Relaxed crystal structures

RbNdTi2O6 (P4/mmm), relaxed in r2SCAN:
{"group": "P4/mmm", "cell": {"a": 3.795, "c": 10.727}, "sites": [["Nd", "1c", 0.5, 0.5, 0], ["Rb", "1d", 0.5, 0.5, 0.5], ["Ti", "2g", 0, 0, 0.2031], ["O", "4i", 0, 0.5, 0.1405], ["O", "2g", 0, 0, 0.3586]]}

KNdTi2O6 (P4/mmm), relaxed in r2SCAN:
{"group": "P4/mmm", "cell": {"a": 3.782, "c": 10.611}, "sites": [["Nd", "1c", 0.5, 0.5, 0], ["K", "1d", 0.5, 0.5, 0.5], ["Ti", "2g", 0, 0, 0.2061], ["O", "4i", 0, 0.5, 0.1423], ["O", "2g", 0, 0, 0.3634]]}

KNdTi2O6 (Amm2), relaxed in r2SCAN:
{"group": "Amm2", "cell": {"a": 3.793, "b": 3.809, "c": 21.301}, "sites": [["Nd", "2b", 0.5, 0, 0.5], ["K", "2b", 0.5, 0, 0.7335], ["Ti", "2a", 0, 0, 0.1027], ["Ti", "2a", 0, 0, 0.8985], ["O", "2a", 0, 0, 0.1814], ["O", "2a", 0, 0, 0.8207], ["O", "2b", 0.5, 0, 0.072], ["O", "2b", 0.5, 0, 0.9309], ["O", "2a", 0, 0, 0.5725], ["O", "2a", 0, 0, 0.431]]}

KNdTi2O6 (P2/m), relaxed in r2SCAN:
{"group": "P2/m", "cell": {"a": 3.788, "b": 3.785, "c": 10.621, "beta": 93.64}, "sites": [["Nd", "1e", 0.5, 0.5, 0], ["K", "1h", 0.5, 0.5, 0.5], ["Ti", "2m", 0.0369, 0, 0.206], ["O", "2m", 0.0695, 0, 0.3634], ["O", "2m", 0.525, 0, 0.1424], ["O", "2n", 0.0254, 0.5, 0.1423]]}

NdZnAsO (R-3m), relaxed in PBEsol:
{"group": "R-3m", "cell": {"a": 4.02, "c": 31.377}, "sites": [["Nd", "6c", 0, 0, 0.3799], ["Zn", "6c", 0, 0, 0.1953], ["As", "6c", 0, 0, 0.1126], ["O", "6c", 0, 0, 0.3055]]}

CsNdTi2O6 (P4/mmm), relaxed in r2SCAN:
{"group": "P4/mmm", "cell": {"a": 3.815, "c": 10.964}, "sites": [["Nd", "1c", 0.5, 0.5, 0], ["Cs", "1d", 0.5, 0.5, 0.5], ["Ti", "2g", 0, 0, 0.1974], ["O", "4i", 0, 0.5, 0.1369], ["O", "2g", 0, 0, 0.3494]]}

CsNdHf2O6 (P4/mmm), relaxed in r2SCAN:
{"group": "P4/mmm", "cell": {"a": 3.934, "c": 11.564}, "sites": [["Nd", "1c", 0.5, 0.5, 0], ["Cs", "1d", 0.5, 0.5, 0.5], ["Hf", "2g", 0, 0, 0.1947], ["O", "4i", 0, 0.5, 0.1275], ["O", "2g", 0, 0, 0.3524]]}

NdBO3 (P21/m), relaxed in r2SCAN:
{"group": "P2_1/m", "cell": {"a": 4.126, "b": 5.016, "c": 6.29, "beta": 110.47}, "sites": [["Nd", "2e", 0.3422, 0.25, 0.7227], ["B", "2e", 0.2472, 0.25, 0.2465], ["O", "2e", 0.4545, 0.25, 0.1174], ["O", "4f", 0.1711, 0.0144, 0.3284]]}

NdAlTeO6 (P312), relaxed in PBEsol:
{"group": "P312", "cell": {"a": 5.061, "c": 5.103}, "sites": [["Nd", "1a", 0, 0, 0], ["Al", "1d", "1/3", "2/3", 0.5], ["Te", "1f", "2/3", "1/3", 0.5], ["O", "6l", 0.3711, -0.0029, 0.2895]]}

SrNdAlO4 (I4mm), relaxed in r2SCAN:
{"group": "I4mm", "cell": {"a": 3.735, "c": 12.373}, "sites": [["Al", "2a", 0, 0, 0], ["Nd", "2a", 0, 0, 0.3556], ["Sr", "2a", 0, 0, 0.6393], ["O", "2a", 0, 0, 0.1604], ["O", "2a", 0, 0, 0.8351], ["O", "4b", 0, 0.5, 0.9899]]}

CsNdTi2O6 (P4/mmm), relaxed in PBEsol:
{"group": "P4/mmm", "cell": {"a": 3.797, "c": 10.874}, "sites": [["Nd", "1c", 0.5, 0.5, 0], ["Cs", "1d", 0.5, 0.5, 0.5], ["Ti", "2g", 0, 0, 0.1977], ["O", "4i", 0, 0.5, 0.1372], ["O", "2g", 0, 0, 0.3513]]}
